Relaxed point defects in Ba2NdAlO5 (P21)

Each is one defect in a periodic cell, named by the atoms that it adds and removes. Nearby atoms may have rearranged, and its site needn't be the most stable one. Unless it was free, the lattice is the bulk crystal's, which may come from another functional.

One interstitial O atom (Al6Ba12Nd6O31, charge -2), relaxed in r2SCAN:
55
Lattice="-7.3699 -6.1459 0.0286 3.5461 -6.1459 -6.6819 3.8237 -6.1459 6.6532" pbc="T T T"
O 0.421 -8.176 -5.108
Nd -0.575 -12.345 -4.359
O 2.963 -9.115 -4.341
Ba 3.08 -6.243 -3.874
O -1.816 -10.731 -3.314
O -2.06 -7.662 -3.282
O -1.935 -13.818 -3.198
Ba 0.483 -9.206 -2.591
O 0.637 -6.393 -2.468
Ba 0.417 -3.343 -2.419
O 0.501 -12.284 -2.266
Nd -3.178 -9.303 -2.151
Nd 4.173 -9.302 -2.236
O 3.021 -11.224 -1.511
O 2.661 -7.787 -1.462
O -4.382 -11.152 -1.366
O -4.877 -7.794 -1.443
O 2.44 -14.075 -1.318
Al 1.805 -12.446 -1.103
Al -5.531 -6.207 -1.015
Ba 5.638 -12.329 -0.908
Ba -1.767 -6.177 -0.929
Al 1.668 -6.172 -0.923
Ba -1.815 -12.39 -0.841
O -1.253 -15.461 -0.555
O -1.276 -9.147 -0.587
O -1.475 -2.711 -0.546
O 0.408 -4.919 -0.277
O 1.27 -12.272 0.581
O -6.019 -6.163 0.681
O 1.727 -6.812 0.771
Ba 1.727 -3.012 0.921
Ba 1.789 -15.5 0.957
Ba 1.974 -9.298 0.961
Al 5.632 -9.358 1.122
Al -1.726 -9.288 1.109
Al -1.845 -3.161 1.106
O -2.403 -10.882 1.44
O 4.661 -10.806 1.395
O -2.517 -4.774 1.373
O -2.938 -8.057 1.485
O 4.726 -7.903 1.479
Nd 3.17 -12.402 2.224
O -0.419 -9.079 2.28
Nd 3.341 -6.223 2.302
O -0.464 -15.571 2.357
Ba -0.231 -6.093 2.358
Ba -0.41 -12.37 2.689
O 1.939 -4.562 3.112
O 1.979 -10.776 3.393
O 2.023 -7.652 3.522
Ba -3.118 -9.24 4.036
Nd 0.622 -9.198 4.429
O -3.009 -12.017 4.502
O -0.504 -11.115 5.274

One interstitial O atom (Al6Ba12Nd6O31, charge -1, atomic moments summing to 0.9 μB), relaxed in r2SCAN:
55
Lattice="-7.3699 -6.1459 0.0286 3.5461 -6.1459 -6.6819 3.8237 -6.1459 6.6532" pbc="T T T"
O 0.483 -8.121 -5.199
Nd -0.58 -12.339 -4.39
O 2.966 -9.11 -4.316
Ba 3.104 -6.227 -3.928
O -1.839 -10.755 -3.32
O -1.987 -7.686 -3.283
O -1.918 -13.814 -3.201
Ba 0.467 -9.189 -2.633
O 0.613 -6.314 -2.467
Ba 0.456 -3.298 -2.507
O 0.569 -12.26 -2.317
Nd -3.177 -9.299 -2.159
Nd 4.187 -9.282 -2.205
O 3.064 -11.218 -1.468
O -4.869 -7.809 -1.428
O 2.592 -7.812 -1.431
O 2.969 -5.004 -1.436
O 2.469 -14.057 -1.317
Al 1.829 -12.428 -1.096
Al -5.529 -6.218 -1.027
Al 1.718 -6.224 -1.023
Ba 5.648 -12.361 -0.883
Ba -1.73 -12.335 -0.886
Ba -1.784 -6.209 -0.932
O -1.261 -9.173 -0.575
O -1.346 -2.854 -0.564
O -1.27 -15.35 -0.538
O 0.444 -5.052 -0.085
O 1.255 -12.245 0.571
O 1.59 -6.674 0.731
O -6.031 -6.155 0.664
Ba 1.781 -15.466 0.957
Ba 1.872 -9.268 0.961
Ba 1.737 -2.983 0.955
Al 5.604 -9.357 1.125
Al -1.747 -9.316 1.115
Al -1.812 -3.168 1.103
O -2.402 -10.929 1.422
O 4.816 -10.915 1.383
O -2.521 -4.761 1.385
O -2.97 -8.085 1.47
O 4.491 -8.067 1.564
Nd 3.182 -12.38 2.188
O -0.47 -9.096 2.321
Nd 3.321 -6.2 2.324
O -0.482 -15.431 2.359
Ba -0.315 -6.102 2.523
Ba -0.394 -12.373 2.689
O 1.936 -4.556 3.155
O 1.986 -10.754 3.338
O 1.958 -7.631 3.507
Ba -3.104 -9.224 4.051
O -2.999 -12.048 4.472
Nd 0.633 -9.226 4.451
O -0.485 -11.144 5.266

One interstitial Ba atom (Al6Ba13Nd6O30, charge +2), loosely relaxed in r2SCAN:
55
Lattice="-7.3699 -6.1459 0.0286 3.5461 -6.1459 -6.6819 3.8237 -6.1459 6.6532" pbc="T T T"
Al 1.662 -9.032 -5.552
O 0.332 -8.08 -4.974
O 3.104 -8.846 -4.549
Nd -0.428 -12.051 -4.36
Ba 3.217 -6.093 -4.222
O -1.794 -10.531 -3.519
O -1.816 -13.617 -3.332
O -2.226 -7.51 -3.332
Ba 0.397 -9.127 -2.515
Nd -3.298 -9.351 -2.378
Nd 4.251 -9.209 -2.435
O 0.592 -11.973 -2.3
O 0.719 -6.345 -2.344
O 3.12 -11.101 -1.633
O 2.525 -13.875 -1.505
O -4.241 -11.327 -1.47
O -4.847 -7.725 -1.432
O 2.64 -8.089 -1.323
Al 2.019 -6.505 -1.176
Al 1.894 -12.261 -1.129
Ba 5.526 -12.144 -1.071
Ba -1.695 -12.276 -0.944
Ba -2.462 -6.537 -0.928
O -1.235 -15.427 -0.717
O -1.474 -9.162 -0.677
Ba -0.033 -4.499 -0.579
O -1.504 -2.402 -0.536
O 1.347 -6.38 0.462
O 1.385 -12.11 0.565
O -5.873 -6.036 0.588
Ba 1.959 -9.325 0.849
Al -1.81 -15.381 0.938
Ba 1.73 -15.194 0.864
Al -1.724 -9.219 1.06
Ba -5.217 -8.776 1.082
O -2.215 -4.653 1.091
O -2.616 -13.827 1.288
O 4.467 -10.57 1.312
O -2.659 -10.644 1.434
O -2.709 -7.798 1.521
Nd 3.133 -6.045 1.965
O -0.591 -15.485 2.218
O -0.368 -9.278 2.197
Nd 3.189 -12.24 2.406
Ba -0.529 -12.204 2.492
Ba -0.401 -6.326 2.619
O 1.928 -4.486 2.991
O 1.95 -7.646 3.195
Ba 4.304 -8.695 3.653
O 2.331 -10.686 3.915
Ba -2.991 -9.32 4.008
O -3.081 -12.187 4.293
Nd 0.683 -9.174 4.414
O -0.684 -11.001 5.02
Al -1.808 -12.272 5.506

One interstitial Nd atom (Al6Ba12Nd7O30, charge +3), loosely relaxed in r2SCAN:
55
Lattice="-7.3699 -6.1459 0.0286 3.5461 -6.1459 -6.6819 3.8237 -6.1459 6.6532" pbc="T T T"
O 0.584 -8.031 -5.178
Nd -0.58 -12.32 -4.419
O 2.975 -9.126 -4.314
Nd -0.546 -6.326 -4.24
Ba 3.19 -6.059 -4.172
O -1.648 -10.623 -3.322
O -2.046 -13.676 -3.243
O -2.047 -7.556 -3.218
Ba 0.512 -9.304 -2.649
Ba 0.572 -3.147 -2.421
O 0.603 -12.338 -2.289
Nd -3.139 -9.247 -2.221
Nd 4.202 -9.092 -2.155
O 0.546 -6.319 -2.224
O -4.298 -11.221 -1.639
O 2.873 -13.741 -1.451
O 2.824 -10.904 -1.409
O -4.709 -7.695 -1.374
Al -5.6 -6.189 -1.091
Al 1.84 -6.114 -1.073
Al 1.853 -12.369 -1.044
Ba -2.055 -5.934 -1.026
Ba -1.684 -12.26 -0.943
Ba 5.394 -12.408 -0.837
O 2.255 -7.84 -0.735
O -1.375 -2.879 -0.649
O -1.367 -15.09 -0.531
O -1.343 -9.035 -0.504
O 1.057 -5.609 0.462
O 1.411 -12.369 0.647
Nd 0.327 -7.804 0.64
O -5.934 -6.023 0.629
Ba 1.951 -15.408 0.893
Ba 2.592 -9.795 0.977
Ba 1.791 -3.009 1.023
Al -2.019 -9.465 1.097
Al -1.791 -3.104 1.051
Al -1.673 -15.41 1.175
O -2.798 -10.995 1.202
O 4.882 -10.857 1.331
O -2.54 -4.69 1.342
O -3.015 -8.148 1.659
O 4.571 -8.048 1.787
O -0.564 -9.486 2.099
O -0.334 -15.45 2.285
Nd 3.201 -6.203 2.366
Ba -0.459 -12.442 2.548
O 1.439 -7.667 2.612
Ba -0.543 -5.682 2.851
O 2.164 -10.658 3.418
O 1.892 -4.539 3.463
Ba -3.125 -9.212 4.181
Nd 0.57 -9.21 4.168
O -3.19 -12.41 4.486
O -0.78 -10.946 5.018

One interstitial Al atom (Al7Ba12Nd6O30, charge +3), loosely relaxed in r2SCAN:
55
Lattice="-7.3699 -6.1459 0.0286 3.5461 -6.1459 -6.6819 3.8237 -6.1459 6.6532" pbc="T T T"
O 0.684 -8.016 -5.122
Nd -0.701 -12.323 -4.479
O 3.059 -9.267 -4.31
Nd -0.694 -6.419 -4.226
Ba 3.1 -6.229 -3.985
O -1.788 -10.608 -3.388
O -1.915 -13.691 -3.099
O -2.204 -7.317 -2.969
Ba 0.522 -9.378 -2.662
Ba 0.535 -3.136 -2.586
O 0.812 -12.001 -2.213
Nd -3.181 -9.228 -2.164
Nd 4.234 -9.132 -2.204
O 0.297 -5.915 -2.206
O 2.461 -7.64 -1.574
O 2.724 -4.745 -1.552
O 3.012 -13.603 -1.435
O -4.795 -7.792 -1.253
Al -5.577 -6.24 -1.054
Al 1.697 -6.097 -1.135
Ba -1.515 -12.251 -0.918
Al 1.928 -12.306 -0.871
Ba -1.871 -6.229 -0.66
O -1.045 -15.277 -0.6
O 2.901 -10.736 -0.618
O -1.331 -3.091 -0.606
O -1.283 -9.163 -0.491
O -6.134 -6.088 0.625
O 1.235 -6.052 0.584
O 1.227 -12.757 0.657
Ba 1.067 -8.682 0.729
Ba 1.8 -15.443 0.835
Al 3.504 -10.134 0.942
Ba 1.801 -3.179 0.881
Al -1.549 -15.433 1.037
Al -1.963 -9.389 1.129
O 4.181 -8.475 1.065
Al -1.767 -3.183 1.115
O -2.694 -10.974 1.259
O 5.042 -10.923 1.28
O -3.065 -8.08 1.523
O -2.597 -4.702 1.481
Nd 3.136 -6.234 2.23
O 2.413 -10.372 2.278
O -0.539 -15.101 2.38
O -0.74 -9.344 2.432
Ba -0.498 -12.316 2.659
Ba -0.465 -6.006 2.778
O 1.731 -7.662 3.237
O 1.914 -4.641 3.38
Ba -3.111 -9.369 4.012
O -2.986 -12.373 4.295
Nd 0.626 -9.225 4.388
O -0.664 -11.019 5.236
Ba 2.128 -6.318 5.751

One interstitial Al atom (Al7Ba12Nd6O30, charge +2, atomic moments summing to 0.5 μB), loosely relaxed in r2SCAN:
55
Lattice="-7.3699 -6.1459 0.0286 3.5461 -6.1459 -6.6819 3.8237 -6.1459 6.6532" pbc="T T T"
O 0.703 -7.956 -5.139
Nd -0.664 -12.382 -4.456
O 3.035 -9.264 -4.321
Nd -0.666 -6.373 -4.241
Ba 3.124 -6.217 -3.996
O -1.783 -10.647 -3.411
O -1.968 -13.676 -3.093
O -2.079 -7.405 -2.991
Ba 0.514 -9.388 -2.675
Ba 0.563 -3.099 -2.59
O 0.811 -12.038 -2.226
Nd -3.134 -9.229 -2.161
Nd 4.216 -9.154 -2.208
O 0.351 -5.872 -2.222
O 2.46 -7.642 -1.582
O 2.781 -4.739 -1.608
O 3.036 -13.617 -1.427
O -4.729 -7.721 -1.319
Al 1.757 -6.072 -1.159
Al -5.597 -6.221 -1.037
Ba 5.609 -12.477 -0.937
Ba -1.526 -12.268 -0.914
Al 1.939 -12.324 -0.881
Ba -1.783 -6.141 -0.678
O -1.119 -15.322 -0.61
O 2.875 -10.736 -0.594
O -1.313 -3.083 -0.602
O -1.317 -9.303 -0.498
O 1.364 -5.946 0.562
O 1.241 -12.773 0.655
Ba 0.977 -8.57 0.725
O -6.1 -6.159 0.661
Ba 1.865 -15.449 0.849
Ba 1.761 -3.157 0.881
Al -1.588 -15.433 1.041
Al 3.434 -10.068 0.954
Al -1.975 -9.459 1.147
O 4.163 -8.433 1.106
Al -1.785 -3.153 1.109
O -2.584 -11.105 1.282
O 4.971 -10.894 1.313
O -2.662 -4.652 1.463
O -3.201 -8.269 1.567
Nd 3.142 -6.231 2.238
O 2.354 -10.323 2.303
O -0.534 -15.111 2.354
O -0.753 -9.421 2.453
Ba -0.444 -12.335 2.691
Ba -0.465 -5.984 2.755
O 1.682 -7.613 3.253
O 1.97 -4.575 3.333
Ba -3.074 -9.391 4.06
O -3.03 -12.407 4.342
Nd 0.641 -9.268 4.335
O -0.824 -10.9 5.281

O in place of one Ba atom (Al6Ba11Nd6O31, charge -2), loosely relaxed in r2SCAN:
54
Lattice="-7.3699 -6.1459 0.0286 3.5461 -6.1459 -6.6819 3.8237 -6.1459 6.6532" pbc="T T T"
O 0.903 -7.839 -5.132
Nd -0.71 -12.229 -4.571
O 3.165 -9.205 -4.427
O -2.349 -10.567 -4.201
Ba 3.018 -6.314 -4.131
O -1.972 -13.681 -3.287
O -1.914 -7.502 -3.109
O -1.544 -10.719 -2.956
Ba 0.505 -9.097 -2.655
Nd -3.321 -9.185 -2.549
O 0.542 -5.957 -2.359
O 0.546 -12.498 -2.337
Nd 4.183 -9.188 -2.262
O 2.682 -10.817 -1.582
O -4.311 -11.082 -1.516
O 2.525 -7.707 -1.512
O 2.915 -13.613 -1.361
O -4.853 -7.94 -1.398
Al 1.794 -12.272 -1.114
Al -5.542 -6.349 -1.101
Al 1.828 -6.134 -1.149
Ba 5.654 -12.348 -0.971
Ba -1.775 -12.331 -0.889
Ba -1.67 -6.195 -0.886
O -1.398 -15.244 -0.628
O -1.301 -3.093 -0.595
O -0.975 -9.001 -0.382
O 1.231 -12.03 0.537
O -6.194 -6.482 0.518
O 1.312 -6.009 0.545
Ba -5.499 -9.222 0.889
Ba 1.626 -9.187 0.882
Al 5.42 -9.229 1.002
Al -1.808 -9.23 1.148
Al -1.726 -3.143 1.115
O 4.113 -8.052 1.229
O 4.797 -10.864 1.301
O -2.578 -10.82 1.314
O -2.993 -7.948 1.434
O -2.472 -4.691 1.512
Nd 3.093 -12.373 2.079
Nd 3.188 -6.156 2.223
O -0.885 -14.959 2.358
O -0.686 -9.164 2.527
Ba -0.431 -12.197 2.643
Ba -0.435 -6.132 2.706
O 1.941 -10.654 3.175
O 1.86 -7.647 3.397
O 1.983 -4.578 3.368
Ba 4.18 -9.275 3.913
Ba -3.105 -9.078 4.183
O -2.936 -12.242 4.289
Nd 0.608 -9.273 4.537
O -0.453 -11.29 5.241

O in place of one Nd atom (Al6Ba12Nd5O31, charge -3), loosely relaxed in r2SCAN:
54
Lattice="-7.3699 -6.1459 0.0286 3.5461 -6.1459 -6.6819 3.8237 -6.1459 6.6532" pbc="T T T"
O -2.583 -12.057 -6.084
O 0.652 -8.011 -5.234
Nd -0.555 -12.323 -4.493
O 2.959 -9.467 -4.392
Ba -4.065 -11.727 -3.829
O -2.075 -13.623 -3.403
O -1.645 -10.715 -3.397
O -1.869 -7.667 -3.441
Ba 0.365 -9.151 -2.721
O 0.685 -12.3 -2.426
Nd 4.176 -9.158 -2.379
O 0.358 -6.243 -2.301
O 2.633 -7.635 -1.53
O 3.03 -11.032 -1.448
O 2.728 -13.869 -1.311
O -4.721 -7.56 -1.3
O 2.313 -4.693 -1.317
Al 1.891 -12.34 -1.112
Al 1.578 -6.322 -1.069
Ba -1.622 -11.961 -0.979
Ba -2.12 -6.906 -0.991
Ba 5.606 -12.32 -0.924
O -1.377 -15.387 -0.758
O -1.101 -2.791 -0.576
O -0.806 -9.284 -0.332
O -3.991 -10.893 -0.207
O 1.24 -12.204 0.521
O 1.167 -6.454 0.61
Ba 1.726 -2.895 0.79
Al 5.54 -9.286 0.911
Ba 1.721 -9.198 0.903
Ba 1.855 -15.338 0.983
O -2.654 -4.721 1.013
Al -1.782 -3.174 1.01
Al -1.621 -9.373 1.227
O 4.917 -10.879 1.352
O 4.379 -8.035 1.383
O -2.877 -8.125 1.45
O -2.19 -10.991 1.601
O -0.488 -15.244 2.026
Nd 3.189 -6.082 2.043
Nd 3.21 -12.273 2.197
O -0.475 -8.974 2.496
Ba -0.424 -6.19 2.624
Ba -0.412 -12.699 2.707
O 2.096 -4.365 3.057
O 2.099 -10.541 3.163
O 1.872 -7.491 3.402
Ba -2.984 -9.316 4.048
Ba 4.349 -9.057 3.97
O -3.083 -12.293 4.346
Nd 0.758 -9.262 4.478
O -0.823 -10.851 5.076
Al -1.801 -12.225 5.562

O in place of one Al atom (Al5Ba12Nd6O31, charge +1, atomic moments summing to 1.7 μB), loosely relaxed in r2SCAN:
54
Lattice="-7.3699 -6.1459 0.0286 3.5461 -6.1459 -6.6819 3.8237 -6.1459 6.6532" pbc="T T T"
O -2.698 -12.305 -5.839
O 0.66 -7.966 -5.215
Nd -0.59 -12.323 -4.402
O 3.036 -9.175 -4.32
Ba 2.997 -6.26 -3.906
O -1.912 -10.702 -3.424
O -1.873 -13.77 -3.152
O -1.933 -7.597 -3.182
Ba 0.443 -9.192 -2.679
O 0.618 -12.131 -2.365
Nd -3.171 -9.287 -2.268
O 0.518 -6.049 -2.336
Nd 4.249 -9.252 -2.172
O 2.543 -7.756 -1.458
O -4.899 -7.723 -1.5
O 2.511 -13.947 -1.358
O 3.073 -11.121 -1.361
O -4.474 -11.012 -1.306
Al 1.831 -12.351 -1.083
Al 1.764 -6.206 -1.093
Ba 5.742 -12.273 -0.862
Ba -1.621 -12.249 -0.864
Ba -1.752 -6.08 -0.916
O -1.161 -15.528 -0.557
O -1.271 -9.348 -0.598
O -1.223 -3.063 -0.575
O 1.192 -12.218 0.561
O 1.213 -6.188 0.578
Ba 1.697 -15.486 0.803
Ba 1.676 -9.264 0.842
Ba 1.712 -3 0.908
Al -1.819 -9.283 1.077
Al 5.587 -9.321 1.069
Al -1.773 -3.143 1.101
O -3.063 -8.038 1.307
O 4.379 -8.04 1.27
O -2.563 -4.691 1.402
O -2.488 -10.866 1.542
O 4.858 -10.884 1.471
Nd 3.131 -6.176 1.991
Nd 3.129 -12.328 2.141
O -0.544 -15.216 2.341
O -0.559 -8.957 2.291
Ba -0.448 -12.302 2.737
Ba -0.424 -6.079 2.682
O 1.927 -10.653 3.201
O 2.067 -4.552 3.244
O 1.956 -7.543 3.417
Ba 4.233 -9.356 3.928
Ba -3.055 -9.24 3.992
O -2.881 -12.642 4.309
Nd 0.679 -9.104 4.393
O -0.579 -10.84 5.117
O -1.857 -12.672 5.296

O in place of one Al atom (Al5Ba12Nd6O31, charge +3), loosely relaxed in r2SCAN:
54
Lattice="-7.3699 -6.1459 0.0286 3.5461 -6.1459 -6.6819 3.8237 -6.1459 6.6532" pbc="T T T"
O 0.849 -7.936 -5.125
Nd -0.522 -12.299 -4.409
O 3.168 -9.387 -4.338
Ba 3.076 -6.272 -3.985
O -1.897 -13.874 -3.413
O -2.006 -10.798 -3.417
O -1.875 -7.726 -3.317
Ba 0.509 -9.192 -2.675
Ba 0.44 -3.258 -2.653
O 0.557 -6.194 -2.364
O 0.592 -12.236 -2.341
Nd -3.139 -9.276 -2.267
Nd 4.234 -9.182 -2.142
O 2.941 -10.985 -1.39
O 2.826 -7.527 -1.396
O -4.749 -7.402 -1.363
O 2.657 -4.611 -1.437
O 2.67 -13.87 -1.332
Al 1.833 -12.326 -1.07
Al 1.787 -6.114 -1.108
O -5.521 -6.185 -1.014
Ba -1.706 -12.307 -0.939
Ba -1.664 -6.247 -0.876
Ba 5.407 -12.447 -0.822
O -1.208 -9.255 -0.592
O -1.226 -3 -0.593
O -1.274 -15.149 -0.523
O -5.88 -6.24 0.381
O 1.166 -6.109 0.55
O 1.244 -12.25 0.593
Ba 1.711 -15.287 0.93
Ba 1.667 -9.342 0.903
Ba -5.497 -9.235 0.93
Al -1.824 -9.373 1.071
Al 5.573 -9.294 1.113
Al -1.682 -3.177 1.108
O -2.654 -10.932 1.274
O -2.556 -4.692 1.337
O 4.959 -10.93 1.402
O -2.891 -7.989 1.395
O 4.29 -8.161 1.547
Nd 3.104 -6.316 1.933
Nd 3.216 -12.356 2.194
O -0.543 -15.159 2.369
O -0.598 -9.351 2.366
Ba -0.444 -12.297 2.641
Ba -0.481 -6.16 2.683
O 1.931 -10.805 3.319
O 1.781 -7.68 3.336
O 2.24 -4.7 3.532
Ba -3.041 -9.064 4.043
O -3.888 -11.514 4.093
Nd 0.673 -9.249 4.413
O -0.845 -11.166 5.396

O in place of one Al atom (Al5Ba12Nd6O31, charge -1), loosely relaxed in r2SCAN:
54
Lattice="-7.3699 -6.1459 0.0286 3.5461 -6.1459 -6.6819 3.8237 -6.1459 6.6532" pbc="T T T"
Al 1.684 -9.196 -5.592
O 0.321 -8.127 -5.23
Nd -0.526 -12.247 -4.457
O 2.903 -8.822 -4.354
Ba 3.143 -6.01 -4.075
O -1.869 -10.655 -3.558
O -1.903 -13.727 -3.293
O -2.003 -7.646 -3.091
Ba 0.417 -9.235 -2.706
O 0.703 -6.071 -2.462
O 0.595 -12.052 -2.358
Nd 4.142 -9.179 -2.303
Nd -3.112 -9.389 -2.058
O 3.121 -11.174 -1.555
O 2.408 -13.978 -1.471
O -4.052 -11.551 -1.464
O -4.981 -8.374 -1.498
O 2.327 -8.059 -1.256
Al 1.87 -6.356 -1.154
Al 1.864 -12.339 -1.142
Ba -1.512 -6.175 -0.858
Ba -1.557 -12.416 -0.786
O -1.28 -15.382 -0.608
O -1.286 -2.813 -0.564
O -1.107 -9.173 -0.518
O -4.806 -5.89 -0.387
O 1.121 -6.017 0.409
O 1.305 -12.208 0.539
O -5.976 -5.936 0.516
Ba 1.598 -15.21 0.935
Ba 1.662 -9.365 0.929
Ba 1.642 -2.903 0.855
Al 5.496 -9.335 1.034
Al -1.77 -9.306 1.11
O -2.484 -10.894 1.293
O 4.656 -10.858 1.324
O 4.419 -7.975 1.344
O -2.982 -8.046 1.39
O -2.32 -4.737 1.366
Nd 3.147 -6.114 1.996
Nd 3.102 -12.339 2.242
O -0.628 -15.435 2.322
O -0.577 -9.126 2.406
Ba -0.403 -6.18 2.642
O 1.796 -4.524 3.091
Ba -0.734 -12.477 3.245
O 1.858 -7.66 3.302
O 1.801 -10.851 3.508
Ba 4.21 -9.191 3.906
O -3.147 -12.048 3.989
Ba -3.118 -9.331 3.955
Nd 0.646 -9.148 4.488
Ba 2.299 -6.07 5.574
O -0.807 -10.711 5.696

O in place of one Al atom (Al5Ba12Nd6O31, charge -5), loosely relaxed in r2SCAN:
54
Lattice="-7.3699 -6.1459 0.0286 3.5461 -6.1459 -6.6819 3.8237 -6.1459 6.6532" pbc="T T T"
O -2.711 -12.267 -5.773
Al 1.643 -9.246 -5.535
O 0.254 -8.205 -5.231
Nd -0.679 -12.207 -4.538
O 2.802 -8.804 -4.277
Ba 3.056 -6.072 -3.871
O -1.775 -10.565 -3.369
O -1.928 -13.697 -3.135
O -2.168 -7.421 -3.066
Ba 0.514 -9.316 -2.643
O 0.516 -12.178 -2.383
O 0.624 -6.053 -2.393
Nd -3.141 -9.265 -2.198
Nd 4.199 -9.259 -2.172
O 2.72 -10.89 -1.645
O -5.216 -7.852 -1.543
O 2.642 -13.727 -1.439
O -4.07 -11.567 -1.276
O -5.19 -9.315 -1.271
O 2.374 -7.991 -1.338
Al 1.744 -12.259 -1.102
Al 1.817 -6.34 -1.093
Ba -1.658 -6.014 -0.865
Ba -1.569 -12.23 -0.785
O -1.406 -15.963 -0.661
O -1.141 -9.046 -0.557
O -1.231 -2.942 -0.482
O 1.089 -6.219 0.497
O 1.339 -11.835 0.565
Ba 1.697 -15.686 0.692
Ba 1.767 -9.2 0.94
Al 5.595 -9.326 0.979
Ba 1.458 -2.647 1.006
Al -1.752 -9.174 1.093
O 4.551 -7.888 1.205
O -2.349 -10.793 1.287
O -2.971 -7.92 1.337
O 4.48 -10.705 1.432
O -2.313 -4.768 1.524
Nd 3.201 -5.94 1.957
Nd 3.027 -12.365 2.159
O -0.619 -15.627 2.365
O -0.554 -8.961 2.397
Ba -0.369 -6.165 2.734
O 1.712 -4.431 2.943
Ba -0.607 -12.096 3.104
O 1.931 -10.642 3.312
O 2.128 -7.533 3.322
Ba 4.17 -9.269 3.694
O -3.023 -11.652 3.894
Ba -3.15 -8.968 4.067
Nd 0.718 -9.049 4.538
O -0.181 -10.841 5.469
Ba 2.971 -6.214 5.699

O in place of one Al atom (Al5Ba12Nd6O31, charge +2, atomic moments summing to 0.9 μB), loosely relaxed in r2SCAN:
54
Lattice="-7.3699 -6.1459 0.0286 3.5461 -6.1459 -6.6819 3.8237 -6.1459 6.6532" pbc="T T T"
O 0.781 -7.928 -5.143
Nd -0.509 -12.302 -4.411
O 3.121 -9.353 -4.347
Ba 3.114 -6.08 -4.021
O -1.99 -13.801 -3.42
O -1.79 -10.733 -3.403
O -1.871 -7.742 -3.249
Ba 0.514 -9.245 -2.682
O 0.628 -12.339 -2.362
O 0.648 -6.106 -2.399
Nd -3.112 -9.328 -2.174
Nd 4.176 -9.166 -2.185
O -4.842 -7.937 -1.608
O 2.938 -11.027 -1.473
O -4.245 -11.248 -1.413
O 2.752 -13.861 -1.306
O 2.538 -7.869 -1.163
Al 1.853 -12.362 -1.078
Al 1.832 -6.245 -1.105
Ba -1.629 -6.264 -0.87
Ba 5.33 -12.381 -0.811
Ba -1.628 -12.31 -0.839
O -1.315 -15.217 -0.59
O -1.195 -2.887 -0.591
O -1.125 -9.299 -0.528
O -5.925 -5.911 0.495
O 1.14 -5.932 0.494
O 1.237 -12.256 0.581
Ba -5.562 -9.1 0.842
Ba 1.63 -9.46 0.881
Ba 1.816 -15.312 0.974
Al -1.757 -15.415 1.108
Al -1.799 -9.342 1.113
Al -1.702 -3.137 1.086
O 4.626 -10.723 1.342
O -2.943 -8.009 1.339
O -2.538 -4.688 1.264
O -2.584 -10.89 1.41
O -2.62 -13.966 1.643
Nd 3.125 -6.28 1.847
Nd 3.176 -12.349 2.247
O -0.453 -15.584 2.304
O -0.592 -9.164 2.406
Ba -0.438 -6.148 2.659
Ba -0.533 -12.442 2.845
O 1.946 -7.798 3.197
O 2.115 -4.715 3.408
O 1.813 -10.944 3.475
Ba 4.269 -9.295 3.945
O -4.031 -11.506 4.03
Ba -3.06 -9.111 4.041
Nd 0.701 -9.218 4.398
O -1.054 -10.924 5.391
O -1.949 -11.963 5.745

O in place of one Al atom (Al5Ba12Nd6O31, charge -2, atomic moments summing to 0.9 μB), loosely relaxed in r2SCAN:
54
Lattice="-7.3699 -6.1459 0.0286 3.5461 -6.1459 -6.6819 3.8237 -6.1459 6.6532" pbc="T T T"
O -2.851 -12.337 -5.879
Al 1.667 -9.229 -5.578
O 0.301 -8.145 -5.26
Nd -0.624 -12.276 -4.484
O 2.871 -8.835 -4.335
Ba 3.052 -6.102 -3.915
O -1.832 -10.632 -3.514
O -1.891 -13.713 -3.144
O -2.052 -7.592 -3.057
Ba 0.397 -9.252 -2.714
O 0.595 -12.093 -2.379
O 0.634 -6.058 -2.396
Nd 4.186 -9.262 -2.314
Nd -3.175 -9.37 -2.12
O -5.041 -8.299 -1.637
O 2.368 -14.028 -1.456
O 3.129 -11.222 -1.534
O 2.418 -8.019 -1.375
O -4.178 -11.424 -1.226
Al 1.848 -12.376 -1.149
Al 1.815 -6.38 -1.103
Ba -1.625 -6.135 -0.861
Ba -1.552 -12.358 -0.749
O -1.246 -15.524 -0.603
O -1.145 -9.243 -0.566
O -1.255 -2.929 -0.549
O -4.421 -5.738 -0.27
O 1.248 -12.207 0.51
O 1.069 -6.344 0.477
Ba 1.553 -2.722 0.745
Ba 1.614 -15.557 0.796
Ba 1.708 -9.291 0.892
Al 5.516 -9.342 1.033
Al -1.747 -9.276 1.084
O -2.993 -8.036 1.326
O 4.571 -7.873 1.32
O -2.367 -10.878 1.385
O 4.501 -10.747 1.398
O -2.353 -4.737 1.478
Nd 3.164 -6.03 1.985
Nd 2.996 -12.376 2.179
O -0.585 -15.554 2.29
O -0.534 -8.962 2.341
Ba -0.403 -6.151 2.638
O 1.769 -4.426 2.87
Ba -0.766 -12.444 3.251
O 1.795 -10.766 3.376
O 2.016 -7.6 3.352
Ba 4.2 -9.32 3.833
Ba -3.154 -9.215 3.887
O -3.143 -11.817 4.002
Nd 0.684 -9.06 4.416
O -0.452 -10.765 5.527
Ba 2.558 -6.109 5.697
